Relaxed surfaces of AlZr4N3 (P63/mmc)

Miller indices refer to the conventional cell with roughly a = 3.2 Å, c = 25.1 Å. A slab's termination, or an adsorbate's site, needn't be the most stable one. Unless it was free, the lattice is the bulk crystal's, which may come from another functional.

A (10-10) slab (8 Al, 24 N and 32 Zr atoms), relaxed in r2SCAN:
64
Lattice="3.2383 0 0 0 25.0467 0 0 0 30.8918" pbc="T T F"
Al 0 18.785 7.97
Zr 1.619 16.407 8.627
Zr 1.619 21.163 8.627
N 0 15.084 9.378
N 0 22.486 9.378
Zr 1.619 13.935 10.438
Al 1.619 18.785 10.389
Zr 1.619 23.635 10.438
N 0 12.537 11.283
Zr 0 16.502 11.29
Zr 0 21.068 11.29
N 0 25.033 11.283
N 1.619 15.175 12.21
N 1.619 22.395 12.21
Zr 1.619 1.235 12.273
Zr 1.619 11.288 12.273
N 0 2.622 13.012
N 0 9.901 13.012
Al 0 18.785 13.132
Zr 0 13.941 13.199
Zr 0 23.629 13.199
N 1.619 0.013 14.009
Zr 1.619 3.866 13.973
Zr 1.619 8.657 13.973
N 1.619 12.51 14.009
Zr 1.619 16.479 14.083
Zr 1.619 21.091 14.083
Al 0 6.262 14.911
Zr 0 1.357 15
Zr 0 11.166 15
N 0 15.234 15.073
N 0 22.336 15.073
N 1.619 2.711 15.819
N 1.619 9.813 15.819
Zr 1.619 13.88 15.891
Zr 1.619 23.69 15.891
Al 1.619 18.785 15.981
Zr 0 3.956 16.809
Zr 0 8.568 16.809
N 0 12.537 16.882
Zr 0 16.389 16.919
Zr 0 21.181 16.919
N 0 25.033 16.882
Zr 1.619 1.417 17.692
Zr 1.619 11.106 17.692
Al 1.619 6.262 17.76
N 1.619 15.145 17.88
N 1.619 22.425 17.88
Zr 0 13.758 18.619
Zr 0 23.812 18.619
N 0 2.652 18.682
N 0 9.871 18.682
N 1.619 0.014 19.609
Zr 1.619 3.979 19.602
Zr 1.619 8.545 19.602
N 1.619 12.509 19.609
Zr 0 1.412 20.454
Al 0 6.262 20.503
Zr 0 11.111 20.454
N 1.619 2.561 21.514
N 1.619 9.962 21.514
Zr 0 3.884 22.265
Zr 0 8.639 22.265
Al 1.619 6.262 22.922

A (10-11) slab (8 Al, 24 N and 32 Zr atoms), relaxed in r2SCAN with the first 42 atoms held:
64
Lattice="3.2383 0 0 1.6191 25.2032 0 0 0 30.999" pbc="T T F"
N 1.619 14.338 11.742
N 3.238 24.267 11.913
N 3.238 8.993 12.084
Zr 3.238 12.974 12.53
N 1.619 21.542 12.548
Zr 1.619 7.597 12.868
Zr 3.238 0.321 12.994
Al 3.238 17.836 13.074
N 1.619 11.509 13.306
Al 3.238 5.183 13.539
Zr 3.238 22.698 13.618
Zr 1.619 15.422 13.744
N 1.619 1.477 14.064
Zr 3.238 10.044 14.083
Zr 1.619 20.042 14.262
N 3.238 14.026 14.529
N 1.619 23.955 14.7
N 1.619 8.68 14.871
Zr 3.238 2.664 15.138
Zr 1.619 12.662 15.317
N 3.238 21.23 15.335
Zr 3.238 7.285 15.655
Zr 1.619 0.009 15.781
Al 1.619 17.524 15.861
N 3.238 11.197 16.093
Al 1.619 4.871 16.326
Zr 1.619 22.386 16.405
Zr 3.238 15.11 16.531
N 3.238 1.165 16.851
Zr 1.619 9.732 16.87
Zr 3.238 19.73 17.049
N 1.619 13.714 17.316
N 3.238 23.643 17.487
N 3.238 8.368 17.658
Zr 1.619 2.352 17.925
Zr 3.238 12.35 18.104
N 1.619 20.918 18.122
Zr 1.619 6.973 18.442
Zr 1.619 24.9 18.568
N 1.619 10.885 18.88
Al 3.238 4.558 19.113
Zr 3.238 22.074 19.192
Al 3.238 18.394 7.958
Zr 1.619 15.943 8.322
N 3.238 14.544 8.912
Zr 1.619 20.705 8.852
N 3.238 21.936 9.733
Zr 1.619 13.269 9.837
Al 1.619 18.133 10.359
N 3.238 11.771 10.531
Zr 1.619 22.982 10.919
Zr 3.238 15.742 10.973
Zr 1.619 10.433 11.425
Zr 3.238 20.33 11.489
N 1.619 0.817 19.641
Zr 3.238 9.413 19.573
N 1.619 23.235 20.282
N 1.619 8.146 20.504
Zr 3.238 2.029 20.71
Zr 3.238 6.754 21.114
Zr 3.238 24.562 21.265
Al 1.619 4.355 21.661
N 3.238 0.418 22.458
Zr 1.619 1.602 23.264

A (10-12) slab (8 Al, 24 N and 32 Zr atoms), relaxed in r2SCAN:
64
Lattice="3.2383 0 0 0 25.667 0 0 0 30.404" pbc="T T F"
Zr 0 20.519 7.791
N 1.619 21.618 8.703
Al 0 17.717 9.1
Zr 1.619 15.321 9.372
N 0 13.869 9.829
Zr 0 22.531 10
Zr 1.619 19.88 10.317
Zr 1.619 12.515 10.592
N 0 10.969 11.12
N 1.619 23.717 11.11
N 0 20.964 11.509
Al 1.619 17.271 11.619
Zr 1.619 9.534 11.829
Zr 0 14.851 12.004
N 0 8.033 12.261
Zr 0 24.733 12.317
N 1.619 13.341 12.57
Zr 1.619 21.964 12.71
Zr 1.619 6.643 12.976
Zr 0 19.284 13.096
Zr 0 11.923 13.286
N 1.619 0.227 13.353
Al 0 4.138 13.499
N 1.619 10.371 13.781
N 0 23.21 13.769
N 1.619 20.321 14.311
Zr 0 1.337 14.466
Zr 0 8.865 14.481
Al 0 16.686 14.464
Zr 1.619 14.188 14.668
N 1.619 7.38 15.017
Zr 1.619 24.295 15.037
N 0 12.772 15.387
Zr 0 21.523 15.367
Zr 0 5.964 15.736
Al 1.619 3.466 15.94
Zr 1.619 11.287 15.923
Zr 1.619 18.815 15.938
N 0 25.498 16.093
N 0 9.781 16.623
N 1.619 22.609 16.634
Al 1.619 16.013 16.905
Zr 1.619 8.229 17.118
N 0 19.925 17.051
Zr 1.619 0.868 17.308
Zr 0 13.509 17.428
Zr 0 23.855 17.694
N 0 6.811 17.834
N 1.619 12.118 18.143
Zr 1.619 21.085 18.087
Zr 1.619 5.3 18.399
Zr 0 10.617 18.575
Al 0 2.88 18.785
N 1.619 24.854 18.895
N 1.619 9.183 19.284
N 0 22.101 19.294
Zr 0 7.636 19.812
Zr 0 0.271 20.087
Zr 1.619 23.288 20.404
N 1.619 6.283 20.575
Zr 0 4.831 21.032
Al 1.619 2.434 21.304
N 0 24.201 21.701
Zr 1.619 25.3 22.613

A (10-13) slab (8 Al, 24 N and 32 Zr atoms), relaxed in r2SCAN with the first 25 atoms held:
64
Lattice="3.2383 0 0 1.6191 26.4219 0 0 0 28.1411" pbc="T T F"
N 1.619 12.288 11.809
Zr 3.238 10.788 12.291
Zr 3.238 0.16 12.666
N 1.619 9.192 12.741
Zr 1.619 20.957 12.748
Zr 3.238 23.85 12.734
Zr 3.238 18.225 12.817
Zr 3.238 7.597 13.191
N 1.619 6.097 13.674
Al 3.238 15.426 13.849
Zr 1.619 12.925 13.995
N 1.619 24.755 14.024
Zr 3.238 4.567 14.146
N 1.619 19.159 14.117
N 3.238 21.957 14.071
Al 1.619 2.066 14.292
N 3.238 11.395 14.467
Zr 1.619 9.895 14.95
Zr 3.238 25.689 15.324
N 3.238 8.3 15.4
Zr 3.238 20.064 15.407
Zr 1.619 22.957 15.393
Zr 1.619 17.332 15.475
Zr 1.619 6.704 15.85
N 3.238 5.204 16.332
Zr 3.238 19.935 7.718
N 1.619 20.945 8.729
Zr 1.619 14.578 8.782
Al 3.238 17.015 8.776
N 3.238 13.088 9.082
Zr 1.619 11.661 9.716
Zr 3.238 21.837 10.036
N 3.238 10.06 10.092
Zr 1.619 19.084 10.171
Zr 1.619 24.71 10.24
Zr 1.619 8.55 10.662
N 3.238 7.013 10.916
Al 1.619 16.311 11.208
N 3.238 25.673 11.344
Zr 3.238 13.82 11.353
N 1.619 22.865 11.408
Zr 1.619 5.563 11.508
N 3.238 20.081 11.451
Al 3.238 3.001 11.775
Al 1.619 14.508 16.352
Zr 3.238 11.935 16.629
N 3.238 18.259 16.701
N 3.238 23.814 16.683
Zr 1.619 3.679 16.788
N 1.619 21.035 16.753
Al 3.238 1.194 16.921
N 1.619 10.485 17.223
Zr 3.238 8.946 17.478
Zr 1.619 24.847 17.931
N 1.619 7.439 18.048
Zr 1.619 19.288 18.06
Zr 3.238 22.011 18.22
Zr 3.238 5.838 18.425
N 3.238 20.081 19.037
N 1.619 4.413 19.057
Al 1.619 0.498 19.312
Zr 3.238 2.924 19.358
N 1.619 23.035 19.43
Zr 3.238 24.072 20.408
